Relaxed structures from a DFT study of the intrinsic stacking fault on (111) in a random fcc Ag0.917Cu0.083 alloy

They can include metastable forms and reference structures, such as a clean host or a free molecule. Learned potentials proposed many of the starting structures, and made any amorphous part.

The alloy (Ag66Cu6), relaxed in r2SCAN:
72
Lattice="8.6314 -4.9833 0 0 9.9667 0 -1.4386 0.8306 14.1329" pbc="T T T"
Ag 1.445 -0.822 1.131
Ag 2.879 1.644 1.143
Ag 4.317 -0.805 1.165
Ag 7.194 -0.812 1.189
Ag -0.03 1.621 1.191
Ag 5.808 1.739 1.238
Ag 4.339 4.147 1.169
Cu 7.201 4.12 1.222
Ag 1.416 4.161 1.183
Ag 2.874 6.64 1.182
Ag 5.777 6.606 1.178
Ag -0.03 6.718 1.231
Ag 4.344 -2.488 3.529
Ag 7.201 -2.491 3.549
Ag 2.881 -0.005 3.533
Ag 1.423 2.489 3.537
Ag 4.317 2.491 3.545
Cu 7.194 2.488 3.542
Ag 5.805 4.908 3.49
Ag 2.873 4.979 3.546
Ag 1.432 7.468 3.546
Ag -0.035 9.883 3.486
Ag 5.795 0.073 3.58
Ag -0.043 5.053 3.592
Cu 7.188 0.865 5.847
Ag 5.797 3.259 5.846
Ag -0.045 8.228 5.849
Ag 5.783 -1.616 5.892
Ag 1.426 0.805 5.872
Ag 4.339 0.827 5.917
Ag 2.854 3.322 5.927
Ag 0.002 3.363 5.918
Ag 1.407 5.779 5.944
Ag 4.341 5.8 5.865
Ag 7.204 5.799 5.892
Ag 2.881 8.284 5.897
Ag 7.229 -0.804 8.199
Ag 0.021 1.704 8.248
Ag 5.797 1.663 8.23
Ag 4.292 4.146 8.224
Ag -0.02 6.616 8.229
Ag 2.846 6.596 8.246
Ag 5.751 6.645 8.239
Ag 1.43 9.136 8.234
Ag 4.306 -0.831 8.271
Ag 2.862 1.694 8.262
Cu 1.439 4.144 8.26
Ag 7.202 4.133 8.28
Ag 7.171 -2.483 10.591
Ag 2.849 0.024 10.641
Ag 5.779 0.042 10.588
Ag 1.436 2.495 10.6
Ag 4.391 2.493 10.595
Cu 7.202 2.496 10.587
Ag -0.001 4.997 10.552
Ag 2.862 4.955 10.565
Ag 5.777 4.952 10.602
Ag 1.378 7.475 10.582
Ag 4.287 7.467 10.61
Ag -0.006 9.969 10.632
Ag 5.743 -1.632 12.949
Cu 1.424 0.836 12.946
Ag 7.199 0.876 12.914
Ag 0.004 3.292 12.946
Ag 2.862 3.276 12.942
Ag 1.448 5.803 12.941
Ag -0.002 8.327 12.921
Ag 7.201 -4.149 12.99
Ag 2.841 -1.624 12.96
Ag 4.273 0.85 12.972
Ag 5.776 3.338 12.972
Ag 4.339 5.795 12.981

The alloy (Ag66Cu6), relaxed in r2SCAN:
72
Lattice="8.6314 -4.9833 0 0 9.9667 0 0 -1.6611 14.1328" pbc="T T T"
Ag 2.812 -1.638 1.14
Ag 4.301 0.809 1.14
Ag 7.217 -4.182 1.18
Ag 5.754 -1.676 1.182
Ag 1.443 0.804 1.157
Ag 7.236 0.84 1.194
Ag 0.01 3.344 1.203
Ag 2.886 3.317 1.176
Ag 5.81 3.311 1.164
Cu 8.628 3.323 1.168
Ag 1.394 5.838 1.191
Ag 4.305 5.813 1.168
Ag 4.309 -2.478 3.53
Ag 0.01 -0.018 3.499
Ag 2.878 0.019 3.543
Ag 5.788 0.018 3.529
Ag 4.318 2.502 3.535
Ag 7.243 2.469 3.5
Ag 2.832 4.986 3.531
Ag 5.759 5.002 3.534
Ag 1.402 7.45 3.5
Ag 7.233 -2.424 3.575
Ag 1.398 2.548 3.584
Cu 0 4.952 3.581
Cu 8.626 -1.622 5.846
Ag 7.224 -4.106 5.881
Ag 2.867 -1.675 5.884
Ag 5.781 -1.655 5.909
Ag 4.298 0.84 5.923
Ag 7.235 0.785 5.852
Ag 1.438 0.872 5.911
Ag 2.841 3.294 5.936
Ag 5.774 3.32 5.874
Ag 1.393 5.752 5.855
Ag 4.309 5.801 5.892
Ag 0.009 8.306 5.904
Ag 7.237 -0.826 8.227
Ag 0.035 1.687 8.193
Ag 5.732 1.66 8.228
Ag 1.418 4.126 8.23
Ag 4.279 4.11 8.244
Ag 7.189 4.159 8.246
Ag 2.868 6.646 8.241
Ag 5.743 -3.319 8.258
Ag 1.46 -0.785 8.257
Ag 4.304 -0.792 8.259
Cu 2.878 1.653 8.251
Ag 0.01 6.628 8.29
Ag 1.44 2.494 10.543
Ag 8.613 -4.983 10.6
Ag 4.289 -2.469 10.633
Ag 7.217 -2.462 10.578
Ag 2.878 -0.002 10.602
Ag 5.832 -0.002 10.593
Ag 4.295 2.463 10.557
Ag 7.218 2.459 10.61
Cu 0.012 4.98 10.591
Ag 2.807 4.981 10.593
Ag 5.724 4.983 10.601
Ag 1.438 7.468 10.644
Cu 2.875 -1.655 12.944
Ag 1.458 0.79 12.947
Ag 4.311 0.789 12.937
Ag 0.011 3.331 12.893
Ag 2.873 3.313 12.942
Ag 5.748 3.315 12.937
Ag 7.193 -4.154 12.956
Ag 5.728 -1.666 12.956
Ag 7.239 0.819 12.957
Ag 1.418 5.834 12.956
Ag 4.271 5.854 12.952
Ag 0.039 8.283 12.998

The alloy (Ag66Cu6), relaxed in r2SCAN:
72
Lattice="8.6314 -4.9833 0 0 9.9667 0 1.4386 0.8306 14.1333" pbc="T T T"
Ag 1.443 0.793 1.139
Ag 4.299 0.827 1.139
Ag 5.779 3.324 1.147
Ag 2.841 8.336 1.124
Ag 5.768 -1.657 1.176
Ag 8.645 -1.651 1.15
Ag 7.239 0.895 1.205
Ag 2.866 3.343 1.18
Cu 8.627 3.291 1.212
Ag 4.302 5.836 1.176
Ag 7.217 5.77 1.173
Ag 1.395 5.891 1.212
Ag 8.639 -3.315 3.52
Ag 4.298 -0.839 3.518
Ag 7.212 -0.798 3.515
Ag 2.869 1.667 3.525
Ag 5.787 1.655 3.531
Cu 8.656 1.674 3.526
Ag 7.238 4.076 3.487
Ag 4.327 4.151 3.524
Ag 5.752 6.631 3.532
Ag 1.4 9.085 3.468
Ag 1.41 4.231 3.568
Ag 2.819 6.642 3.576
Ag 7.272 0.837 5.848
Ag 8.664 3.256 5.843
Cu 1.405 5.831 5.841
Ag 5.759 -1.671 5.886
Ag 8.653 -1.641 5.892
Ag 1.446 0.806 5.891
Ag 4.331 0.822 5.884
Ag 5.733 3.332 5.918
Ag 2.873 3.356 5.905
Ag 4.256 5.784 5.926
Ag 7.197 5.793 5.866
Ag 2.856 8.267 5.907
Ag 8.625 -3.325 8.242
Ag 7.186 -0.82 8.249
Ag 2.901 1.699 8.249
Ag 5.756 1.695 8.246
Ag 8.675 1.662 8.226
Ag 1.477 4.172 8.196
Ag 7.169 4.15 8.229
Ag 2.856 6.612 8.243
Ag 5.713 6.6 8.237
Ag 4.316 -0.826 8.256
Cu 4.316 4.141 8.251
Ag 1.445 9.117 8.3
Ag 7.161 -2.488 10.591
Ag 2.878 -0.005 10.648
Ag 5.735 0.029 10.634
Ag 8.657 0.034 10.582
Ag 1.421 2.49 10.593
Ag 4.321 2.491 10.589
Ag 7.27 2.493 10.593
Ag 2.877 4.987 10.553
Ag 5.729 4.96 10.557
Ag 8.654 4.954 10.612
Cu 1.449 7.476 10.6
Ag 4.247 7.474 10.601
Ag 8.628 -1.662 12.945
Ag 5.716 -1.615 12.947
Cu 4.317 0.84 12.937
Ag 2.9 3.279 12.935
Ag 5.742 3.287 12.933
Ag 1.449 5.836 12.905
Ag 7.179 5.816 12.934
Ag 1.473 0.808 12.997
Ag 7.171 0.837 12.964
Ag 8.674 3.323 12.96
Ag 4.306 5.815 12.956
Ag 2.856 8.336 12.962

The alloy (Ag66Cu6), relaxed in r2SCAN:
72
Lattice="8.6314 -4.9833 0 0 9.9667 0 -1.4386 0.8306 14.1331" pbc="T T T"
Ag 2.844 -1.624 1.111
Ag 1.439 0.795 1.139
Ag 4.289 0.833 1.134
Ag 5.774 3.328 1.145
Ag 5.776 -1.647 1.194
Ag 7.231 0.892 1.211
Ag 0.007 3.337 1.168
Ag 2.861 3.352 1.186
Ag 4.316 5.836 1.16
Ag 7.222 5.768 1.169
Ag 1.391 5.892 1.208
Cu -0.01 8.271 1.21
Ag 5.776 -3.325 3.523
Ag 4.309 -0.826 3.515
Ag 0.008 1.665 3.519
Ag 2.848 1.672 3.523
Ag 5.754 1.662 3.509
Ag 7.232 4.08 3.48
Ag 4.31 4.163 3.531
Cu -0.006 6.651 3.51
Ag 2.863 6.652 3.51
Ag 1.392 9.072 3.458
Ag 7.242 -0.75 3.574
Ag 1.392 4.234 3.573
Ag 7.235 2.415 5.829
Ag 1.39 7.418 5.81
Ag 7.203 -2.467 5.867
Ag 2.852 -0.003 5.862
Ag 5.78 -0.006 5.894
Ag 4.317 2.478 5.882
Ag 1.397 2.566 5.925
Cu 0.022 4.998 5.884
Ag 2.815 4.972 5.929
Ag 5.767 4.954 5.88
Ag 4.302 7.462 5.879
Ag -0.008 9.961 5.874
Ag 4.334 -0.82 8.246
Ag 7.283 -0.841 8.184
Ag 2.868 1.702 8.245
Ag 4.28 4.149 8.238
Cu 1.416 4.165 8.2
Ag 0.027 6.582 8.202
Ag 2.855 6.619 8.239
Ag 5.764 6.63 8.237
Ag 1.455 9.124 8.23
Ag 0.023 1.664 8.256
Ag 5.798 1.669 8.273
Ag 7.218 4.101 8.282
Ag 7.177 -2.497 10.598
Ag 2.859 0.028 10.626
Ag 5.783 0.024 10.592
Ag 1.439 2.496 10.588
Ag 4.385 2.491 10.61
Cu 7.209 2.487 10.607
Ag 5.784 4.942 10.604
Ag -0.002 4.993 10.553
Ag 2.847 4.961 10.553
Ag 1.369 7.475 10.592
Ag 4.291 7.476 10.592
Ag 0.005 9.955 10.642
Ag 2.843 -1.614 12.942
Cu 1.44 0.843 12.931
Ag 7.201 0.85 12.912
Ag 0.019 3.285 12.941
Ag 2.86 3.291 12.934
Ag 4.306 5.811 12.923
Ag 5.75 -1.664 12.955
Ag 4.29 0.834 12.97
Ag 5.797 3.321 12.966
Ag 1.429 5.817 12.953
Ag 7.23 5.789 12.992
Ag -0.02 8.333 12.958

The alloy (Ag66Cu6), relaxed in r2SCAN:
72
Lattice="8.6314 -4.9833 0 0 9.9667 0 0 -1.6611 14.1296" pbc="T T T"
Ag 2.846 -1.629 1.109
Ag 1.44 0.792 1.142
Ag 4.289 0.833 1.136
Ag 5.777 3.327 1.146
Ag 7.228 -4.197 1.165
Ag 5.78 -1.646 1.186
Ag 7.231 0.896 1.21
Ag 0.01 3.339 1.175
Cu 8.626 3.288 1.2
Ag 2.862 3.352 1.197
Ag 4.322 5.836 1.168
Ag 1.392 5.893 1.215
Ag 5.789 -3.321 3.524
Ag 1.394 -0.907 3.456
Ag 4.312 -0.835 3.508
Ag 0.013 1.666 3.521
Ag 2.854 1.663 3.528
Ag 5.749 1.661 3.518
Cu 8.625 1.661 3.515
Ag 7.238 4.077 3.47
Ag 4.316 4.158 3.536
Ag 2.868 6.644 3.517
Ag 7.238 -0.753 3.566
Ag 1.395 4.231 3.583
Cu 8.623 0.033 5.838
Ag 7.228 2.421 5.822
Ag 1.388 7.39 5.818
Ag 4.316 -2.518 5.873
Ag 7.231 -2.437 5.883
Ag 0.009 -0.005 5.854
Ag 2.856 -0.033 5.85
Ag 5.769 -0.006 5.89
Ag 1.432 2.543 5.915
Ag 4.289 2.489 5.91
Ag 2.847 4.953 5.931
Ag 5.784 4.967 5.859
Ag 7.2 -4.14 8.223
Ag 2.853 -1.687 8.218
Ag 5.731 -1.68 8.241
Ag 4.292 0.841 8.237
Ag 7.227 0.803 8.218
Ag 1.467 0.875 8.23
Cu 2.884 3.31 8.235
Ag 5.734 3.305 8.219
Ag 0.038 3.368 8.237
Ag 1.414 5.766 8.232
Ag 4.288 5.753 8.239
Ag 0 8.309 8.209
Ag 4.293 -2.483 10.622
Ag 7.218 -2.44 10.59
Ag 0.003 0.001 10.588
Ag 2.876 -0.037 10.623
Ag 5.808 0.014 10.59
Ag 1.436 2.531 10.56
Ag 4.29 2.503 10.552
Ag 7.226 2.458 10.585
Cu 0 4.995 10.6
Ag 2.82 4.958 10.558
Ag 5.756 4.995 10.589
Ag 1.432 7.44 10.616
Cu 2.877 -1.657 12.937
Ag 1.459 0.8 12.949
Ag 4.301 0.809 12.938
Ag 0.007 3.348 12.918
Ag 5.754 3.324 12.924
Ag 1.425 5.838 12.944
Ag 4.286 5.854 12.937
Ag 7.198 -4.149 12.95
Ag 5.723 -1.651 12.962
Ag 7.236 0.834 12.953
Ag 2.872 3.33 12.962
Ag 0.046 8.282 12.979

The alloy (Ag66Cu6), relaxed in r2SCAN:
72
Lattice="8.6314 -4.9833 0 0 9.9667 0 1.4386 0.8306 14.1326" pbc="T T T"
Ag 1.44 0.782 1.134
Ag 4.299 0.827 1.123
Ag 5.772 3.325 1.15
Ag 2.857 8.337 1.124
Ag 8.641 -1.65 1.174
Ag 5.786 -1.643 1.177
Ag 7.23 0.895 1.213
Cu 8.622 3.284 1.208
Ag 2.858 3.35 1.191
Ag 4.316 5.836 1.163
Ag 7.228 5.762 1.163
Ag 1.386 5.889 1.218
Ag 8.646 -3.324 3.517
Ag 4.319 -0.834 3.507
Ag 2.86 1.658 3.514
Ag 5.753 1.661 3.521
Cu 8.626 1.661 3.523
Ag 7.238 4.077 3.475
Ag 4.314 4.157 3.53
Ag 2.867 6.644 3.521
Ag 5.787 6.646 3.515
Ag 1.395 9.06 3.463
Ag 7.239 -0.755 3.567
Ag 1.396 4.228 3.58
Ag 2.864 -0.026 5.847
Cu 8.625 0.037 5.837
Ag 7.232 2.427 5.828
Ag 1.393 7.398 5.825
Ag 7.227 -2.446 5.874
Ag 5.777 -0.003 5.895
Ag 1.442 2.533 5.896
Ag 4.292 2.493 5.904
Ag 2.847 4.952 5.928
Ag 5.781 4.97 5.853
Ag 8.642 4.972 5.869
Ag 4.321 7.455 5.871
Ag 5.75 -1.659 8.247
Ag 8.675 -1.635 8.183
Ag 7.23 0.834 8.221
Ag 1.466 0.874 8.226
Ag 4.3 0.863 8.236
Cu 2.879 3.315 8.238
Ag 5.724 3.314 8.21
Ag 8.633 3.3 8.244
Ag 1.421 5.79 8.218
Ag 4.287 5.773 8.227
Ag 7.196 5.815 8.224
Ag 2.875 8.305 8.209
Ag 4.293 4.147 10.546
Ag 1.447 4.17 10.541
Ag 8.636 -3.326 10.582
Ag 4.308 -0.797 10.627
Ag 7.242 -0.794 10.57
Ag 5.788 1.647 10.603
Ag 2.897 1.67 10.595
Cu 8.633 1.659 10.571
Ag 7.201 4.103 10.583
Ag 5.74 6.65 10.587
Ag 2.822 6.665 10.584
Ag 1.412 9.104 10.577
Ag 8.639 -1.679 12.946
Ag 5.744 -1.604 12.939
Cu 4.32 0.839 12.932
Ag 7.184 0.85 12.921
Ag 2.888 3.281 12.944
Ag 5.71 3.298 12.939
Ag 8.642 3.308 12.947
Ag 1.404 5.816 12.909
Ag 7.179 5.81 12.931
Ag 1.479 0.789 12.966
Ag 4.284 5.827 12.953
Ag 2.873 8.347 12.987

The alloy (Ag66Cu6), relaxed in r2SCAN:
72
Lattice="8.6314 -4.9833 0 0 9.9667 0 -1.4386 0.8306 14.1326" pbc="T T T"
Ag 5.747 1.628 1.136
Ag 1.443 -0.826 1.181
Ag 4.335 -0.839 1.168
Ag 7.226 -0.816 1.159
Ag 0.009 1.711 1.18
Ag 2.85 1.693 1.185
Ag 4.261 4.132 1.179
Ag 7.178 4.148 1.176
Cu 1.44 4.155 1.192
Ag 0.049 6.608 1.193
Ag 2.886 6.627 1.222
Ag 5.732 6.651 1.217
Cu 4.318 -2.484 3.525
Ag 0.003 -0.001 3.539
Ag 2.905 -0.044 3.537
Ag 5.738 -0.032 3.527
Ag 1.44 2.514 3.519
Ag 7.189 2.49 3.516
Ag 0.037 4.98 3.542
Ag 2.859 5.007 3.545
Ag 5.726 5.024 3.536
Ag 7.163 -2.483 3.553
Ag 4.313 2.493 3.554
Ag 1.482 7.449 3.58
Ag 4.286 5.845 5.835
Ag 7.219 -4.14 5.91
Ag 5.731 -1.662 5.859
Ag 1.449 0.842 5.894
Ag 7.216 0.834 5.868
Ag 4.303 0.857 5.916
Ag 5.759 3.343 5.892
Ag 0.039 3.387 5.935
Ag 2.832 3.399 5.938
Cu 1.432 5.777 5.926
Ag 0.034 8.26 5.889
Ag 2.881 8.264 5.867
Ag 1.453 -0.829 8.245
Ag 4.298 -0.828 8.249
Ag 7.191 -0.83 8.242
Cu 1.433 4.153 8.24
Ag 4.306 4.154 8.242
Ag 7.226 4.152 8.248
Ag 0.046 6.569 8.196
Ag 2.834 6.569 8.183
Ag 5.753 6.64 8.233
Ag 0.045 1.737 8.287
Ag 2.834 1.737 8.3
Ag 5.757 1.664 8.256
Ag 0.037 4.919 10.55
Ag 2.825 4.909 10.545
Ag 7.211 -2.494 10.613
Ag 2.878 0.048 10.629
Ag 5.737 0.004 10.64
Ag 0.035 0.052 10.6
Cu 1.429 2.53 10.555
Ag 4.295 2.46 10.639
Ag 7.225 2.473 10.586
Ag 5.754 4.961 10.6
Ag 4.297 7.447 10.572
Ag 1.448 7.464 10.589
Ag 1.479 0.872 12.929
Ag 0.011 3.336 12.948
Ag 2.873 3.281 12.909
Ag 4.284 5.8 12.943
Ag 0.008 8.324 12.949
Ag 2.888 -1.62 12.952
Ag 5.71 -1.637 12.956
Cu 4.32 0.822 12.964
Ag 7.184 0.811 12.975
Ag 5.744 3.265 12.957
Ag 1.404 5.812 12.986
Ag 7.179 5.817 12.964

The alloy (Ag66Cu6), relaxed in r2SCAN:
72
Lattice="8.6314 -4.9833 0 0 9.9667 0 0 -1.6611 14.1296" pbc="T T T"
Ag 5.753 -1.625 1.14
Ag 7.17 0.822 1.142
Ag 4.309 0.866 1.147
Ag 7.167 -4.164 1.211
Ag 2.88 -1.662 1.176
Ag 1.471 0.864 1.179
Ag 0.054 3.308 1.173
Cu 2.877 3.31 1.163
Ag 5.697 3.348 1.205
Ag 1.463 5.762 1.174
Ag 4.313 5.775 1.203
Ag 0.002 8.294 1.174
Ag 8.612 -4.966 3.545
Ag 4.344 -2.536 3.534
Ag 7.169 -2.502 3.526
Ag 5.73 0.025 3.546
Ag 8.608 0.019 3.522
Ag 1.473 2.519 3.545
Ag 4.291 2.54 3.532
Ag 7.166 2.552 3.524
Ag 2.915 4.937 3.526
Cu 5.762 4.996 3.528
Ag 1.446 7.462 3.54
Ag 2.877 -0.004 3.554
Ag 5.724 3.353 5.832
Ag 4.309 5.763 5.848
Ag 7.166 -4.15 5.853
Ag 2.886 -1.656 5.91
Ag 5.733 -1.628 5.913
Ag 1.473 0.901 5.942
Ag 4.265 0.916 5.945
Ag 7.193 0.857 5.891
Ag 0.015 3.328 5.874
Cu 2.868 3.289 5.926
Ag 1.477 5.759 5.88
Ag 0.029 8.322 5.905
Ag 5.731 -3.324 8.236
Ag 8.626 -3.323 8.246
Cu 2.871 1.661 8.248
Ag 5.745 1.661 8.246
Ag 1.483 4.075 8.197
Ag 4.272 4.075 8.18
Ag 7.193 4.148 8.227
Ag 0.035 6.643 8.239
Ag 2.89 6.639 8.242
Ag 1.484 -0.755 8.293
Ag 4.272 -0.754 8.307
Ag 7.189 -0.827 8.256
Ag 4.269 2.412 10.549
Ag 4.317 -2.453 10.621
Ag 7.166 -2.494 10.627
Ag 0.022 -0.005 10.617
Cu 2.872 0.034 10.564
Ag 1.477 2.426 10.553
Ag 7.199 2.469 10.595
Ag 0.026 4.968 10.577
Ag 2.887 4.966 10.589
Ag 5.74 4.954 10.566
Ag 1.474 7.519 10.598
Ag 5.723 -0.032 10.655
Ag 8.6 -1.671 12.932
Ag 2.924 -1.637 12.914
Ag 1.482 0.827 12.94
Ag 4.303 0.806 12.949
Ag 5.749 3.315 12.931
Ag 1.444 5.81 12.943
Ag 4.337 5.844 12.944
Ag 7.178 -4.131 12.955
Cu 5.754 -1.665 12.956
Ag 7.163 0.79 12.956
Ag 2.884 3.297 12.975
Ag -0.001 8.304 12.969

The alloy (Ag66Cu6), relaxed in r2SCAN:
72
Lattice="8.6314 -4.9833 0 0 9.9667 0 1.4386 0.8306 14.1331" pbc="T T T"
Ag 4.321 0.842 1.12
Ag 7.174 0.803 1.137
Ag 5.755 -1.666 1.175
Ag 8.701 -1.66 1.153
Ag 1.468 0.872 1.159
Cu 2.893 3.327 1.155
Ag 5.684 3.322 1.171
Ag 8.606 3.322 1.171
Ag 1.468 5.79 1.17
Ag 4.313 5.804 1.21
Ag 7.162 5.836 1.21
Ag 2.861 8.311 1.164
Ag 8.596 -3.319 3.525
Ag 7.184 -0.871 3.517
Ag 4.338 -0.833 3.506
Ag 2.903 1.713 3.481
Ag 5.771 1.673 3.533
Ag 8.649 1.651 3.517
Ag 1.483 4.145 3.49
Ag 7.171 4.178 3.523
Ag 1.448 9.151 3.526
Ag 4.343 4.216 3.561
Cu 5.732 6.633 3.563
Ag 2.967 6.655 3.579
Ag 5.712 -1.735 5.838
Ag 7.131 5.826 5.834
Ag 8.633 -1.647 5.881
Ag 4.308 0.837 5.889
Ag 7.168 0.834 5.901
Ag 1.451 0.86 5.883
Ag 8.618 3.335 5.884
Ag 2.92 3.399 5.934
Ag 1.464 5.82 5.869
Cu 4.337 5.799 5.879
Ag 2.888 8.281 5.896
Ag 5.706 3.379 5.953
Ag 8.625 -3.332 8.232
Ag 4.324 -0.835 8.244
Ag 7.164 -0.841 8.239
Ag 8.624 1.657 8.248
Ag 2.926 6.564 8.189
Ag 5.708 6.563 8.19
Ag 1.461 9.139 8.24
Ag 2.916 1.734 8.283
Ag 5.708 1.725 8.305
Cu 4.31 4.147 8.253
Ag 7.179 4.146 8.253
Ag 1.438 4.152 8.253
Ag 7.176 -2.522 10.577
Ag 2.906 0.046 10.594
Ag 5.755 0.035 10.624
Ag 8.604 -0.002 10.629
Ag 1.458 2.486 10.618
Cu 4.306 2.526 10.553
Ag 2.916 4.922 10.552
Ag 5.706 4.905 10.555
Ag 8.632 4.961 10.603
Ag 1.46 7.46 10.569
Ag 4.322 7.46 10.595
Ag 7.16 2.455 10.651
Ag 4.352 0.855 12.904
Ag 2.92 3.323 12.93
Ag 5.734 3.295 12.938
Ag 1.413 5.81 12.926
Ag 7.183 5.81 12.943
Ag 2.873 8.308 12.941
Ag 5.774 -1.624 12.955
Ag 8.614 -1.63 12.962
Ag 1.429 0.833 12.973
Cu 7.194 0.818 12.965
Ag 8.597 3.275 12.954
Ag 4.323 5.794 12.984

The alloy (Ag66Cu6), relaxed in r2SCAN:
72
Lattice="8.6314 -4.9833 0 0 9.9667 0 -1.4386 0.8306 14.1333" pbc="T T T"
Ag 4.317 0.835 1.115
Ag 7.174 0.801 1.129
Ag 7.168 -4.129 1.206
Ag 5.76 -1.66 1.174
Ag 1.461 0.86 1.15
Ag 0.078 3.321 1.169
Cu 2.888 3.322 1.163
Ag 5.685 3.323 1.162
Ag 1.464 5.78 1.181
Ag 4.316 5.81 1.21
Ag -0.032 8.302 1.172
Ag 2.86 8.307 1.17
Cu 5.755 -3.311 3.512
Ag 4.34 -0.868 3.514
Ag 7.195 -0.864 3.517
Ag -0.024 1.663 3.534
Ag 2.883 1.68 3.463
Ag 5.755 1.657 3.507
Ag 1.482 4.152 3.537
Ag 4.294 4.186 3.52
Ag 7.152 4.197 3.526
Ag -0.007 6.634 3.514
Ag 1.432 9.139 3.52
Ag 2.915 6.625 3.567
Ag 7.171 -2.501 5.845
Ag 5.694 5.013 5.837
Ag 0.004 0.021 5.897
Ag 2.884 0.025 5.872
Ag 5.769 0.009 5.878
Ag 4.295 2.53 5.856
Ag 7.197 2.501 5.877
Ag 1.471 2.558 5.92
Ag 0.079 4.977 5.915
Cu 2.844 4.966 5.922
Ag 4.312 7.441 5.857
Ag 1.46 7.455 5.871
Ag 5.766 -3.32 8.239
Ag 4.308 -0.836 8.238
Ag 7.225 -0.825 8.232
Ag 5.737 1.669 8.244
Cu 1.463 4.14 8.237
Ag 4.257 4.155 8.186
Ag 7.191 4.167 8.23
Ag 0.019 6.612 8.248
Ag 2.849 6.566 8.194
Ag 1.446 9.129 8.243
Ag 0.045 1.737 8.276
Ag 2.839 1.712 8.295
Ag 7.218 -2.493 10.616
Ag 0.025 0.044 10.59
Ag 2.881 0.038 10.624
Ag 5.737 0.003 10.624
Cu 1.434 2.523 10.551
Ag 4.28 2.461 10.639
Ag 7.207 2.487 10.587
Ag 0.046 4.919 10.558
Ag 2.833 4.906 10.551
Ag 5.74 4.961 10.587
Ag 1.452 7.465 10.612
Ag 4.304 7.454 10.583
Ag 7.171 0.824 12.932
Ag 1.473 0.853 12.899
Ag 0.043 3.322 12.936
Ag 2.856 3.292 12.934
Ag 5.716 3.277 12.949
Ag 4.306 5.813 12.94
Ag 2.9 -1.618 12.961
Ag 5.742 -1.626 12.963
Cu 4.317 0.821 12.959
Ag 1.449 5.792 12.992
Ag 7.179 5.812 12.962
Ag -0.003 8.307 12.951

The alloy (Ag66Cu6), relaxed in r2SCAN:
72
Lattice="8.6314 -4.9833 0 0 9.9667 0 0 -1.6611 14.1328" pbc="T T T"
Ag 4.315 0.838 1.118
Ag 7.166 0.808 1.129
Ag 7.172 -4.124 1.205
Ag 2.859 -1.661 1.162
Ag 5.756 -1.659 1.161
Ag 1.464 0.864 1.153
Ag 0.077 3.325 1.17
Cu 2.889 3.325 1.172
Ag 5.684 3.325 1.17
Ag 8.601 3.323 1.162
Ag 1.463 5.785 1.185
Ag 4.317 5.812 1.22
Cu 5.755 -3.314 3.512
Ag 8.609 -3.321 3.535
Ag 4.337 -0.876 3.506
Ag 7.181 -0.869 3.504
Ag 1.434 -0.836 3.516
Ag 2.887 1.677 3.473
Ag 5.745 1.659 3.522
Ag 8.62 1.657 3.505
Ag 1.483 4.148 3.536
Ag 4.295 4.179 3.533
Ag 7.156 4.196 3.519
Ag 2.913 6.619 3.57
Ag 7.175 -2.501 5.839
Ag 5.718 5.012 5.827
Ag 4.315 -2.533 5.851
Ag 0.019 0.002 5.888
Ag 2.886 -0.001 5.859
Ag 5.744 0.014 5.879
Ag 1.481 2.538 5.911
Ag 7.186 2.505 5.871
Ag 4.27 2.553 5.908
Cu 2.872 4.944 5.917
Ag 0.027 4.977 5.854
Ag 1.47 7.428 5.882
Ag 7.195 -4.163 8.228
Ag 5.755 -1.68 8.22
Ag 7.186 0.817 8.233
Ag 0.034 3.304 8.234
Ag 5.709 3.319 8.232
Cu 2.877 3.354 8.182
Ag 1.478 5.746 8.188
Ag 4.275 5.757 8.179
Ag 0.004 8.287 8.229
Ag 2.887 -1.643 8.264
Ag 1.489 0.853 8.262
Ag 4.279 0.855 8.263
Ag 4.32 -2.465 10.606
Ag 7.178 -2.47 10.623
Ag 0.056 0.011 10.599
Cu 2.874 -0.001 10.595
Ag 5.69 -0.023 10.623
Ag 1.481 2.483 10.569
Ag 4.271 2.467 10.572
Ag 7.182 2.492 10.595
Ag 0 4.998 10.581
Ag 2.887 4.962 10.56
Ag 5.763 4.989 10.587
Ag 1.463 7.504 10.583
Ag 8.605 -1.656 12.939
Ag 2.916 -1.638 12.898
Ag 1.484 0.842 12.938
Ag 4.295 0.811 12.939
Ag 7.148 0.791 12.943
Ag 1.438 5.815 12.94
Ag 4.335 5.854 12.949
Ag 7.188 -4.111 12.958
Cu 5.752 -1.667 12.952
Ag 2.889 3.314 13.002
Ag 5.75 3.332 12.953
Ag 8.625 3.329 12.959
